Relaxed structures: In0.3125Ga0.6875As/Al0.625Ga0.375As0.4375Sb0.5625 on InP(001)

Each layer is strained to the substrate's lattice, and an alloy is one quasirandom cell.

A superlattice of the two layers (Al17As34Ga22In9Sb14), relaxed in r2SCAN:
96
Lattice="8.3226 0 0 0 8.3226 0 0 0 34.9885" pbc="T T T"
Ga 4.096 4.249 0.736
In 4.104 8.233 0.707
In 0.049 4.191 0.794
In 0.055 8.291 0.782
As 6.128 4.274 2.143
As 6.222 8.22 2.222
As 2.181 4.18 2.312
As 2.102 8.316 2.386
In 6.207 2.103 3.625
Ga 6.221 6.23 3.626
Ga 2.118 2.097 3.698
Ga 2.097 6.234 3.707
As 4.19 6.242 5.038
As 8.292 6.226 5.007
As 0.076 2.09 5.085
As 4.085 2.082 5.149
Ga 4.167 4.195 6.427
Ga 8.316 4.185 6.409
Ga 4.167 8.289 6.431
Ga 8.316 8.293 6.414
As 2.078 4.26 7.73
As 6.229 0.004 7.811
As 6.244 4.157 7.786
As 2.089 8.223 7.755
In 2.099 2.095 9.197
Ga 6.226 2.098 9.182
Ga 2.094 6.225 9.168
Ga 6.228 6.225 9.16
As 0.004 6.241 10.469
As 8.216 2.078 10.591
As 4.157 6.158 10.556
As 4.269 2.178 10.673
Ga 4.178 4.206 12.078
In 8.312 4.202 12.085
In 4.18 8.293 12.088
In 8.313 8.278 12.09
As 2.178 4.162 13.538
As 2.085 0.006 13.639
As 6.148 4.277 13.557
As 6.247 8.216 13.661
Ga 2.11 6.221 14.932
Ga 2.099 2.106 14.954
In 6.241 2.11 15.041
Ga 6.221 6.22 15.05
As 0.057 6.21 16.336
As 4.113 6.233 16.38
As 0.147 2.108 16.452
As 4.029 2.09 16.45
Al 0.141 8.281 17.712
Ga 4.045 8.307 17.741
Al 0.131 4.2 17.781
Al 4.044 4.176 17.769
Sb 6.238 4.185 19.237
As 2.088 8.283 19.222
Sb 6.243 8.295 19.157
As 2.098 4.202 19.256
Al 2.092 2.072 20.539
Al 6.249 2.043 20.738
Al 2.158 6.252 20.661
Al 6.131 6.278 20.827
Sb 0.069 2.041 22.223
Sb 4.11 2.059 22.223
Sb 0.033 6.272 22.234
As 4.097 6.273 22.196
Ga 4.138 4.275 23.636
Ga 4.061 8.218 23.727
Al 0.004 4.152 23.755
Ga 0.113 8.32 23.849
Sb 2.117 4.188 25.265
Sb 6.19 4.2 25.271
As 2.125 8.276 25.253
Sb 6.213 8.29 25.256
Ga 2.179 1.971 26.653
Ga 6.117 2.072 26.786
Al 2.095 6.344 26.773
Al 6.242 6.257 26.914
Sb 0.038 2.054 28.189
As 4.096 2.052 28.181
As 0.062 6.28 28.199
As 4.113 6.27 28.189
Al 4.044 4.163 29.506
Ga 4.087 0.002 29.578
Al 0.135 4.28 29.624
Al 0.109 8.212 29.713
As 2.135 4.191 31.048
Sb 6.209 4.201 31.015
As 2.151 8.29 31.101
Sb 6.19 8.279 31.13
Al 2.116 2.098 32.396
Al 2.22 6.217 32.494
Al 6.223 2.118 32.593
Al 6.065 6.195 32.72
Sb 0.063 2.085 34.021
Sb 0.047 6.235 33.964
Sb 4.109 2.179 34.12
As 4.067 6.136 34.129
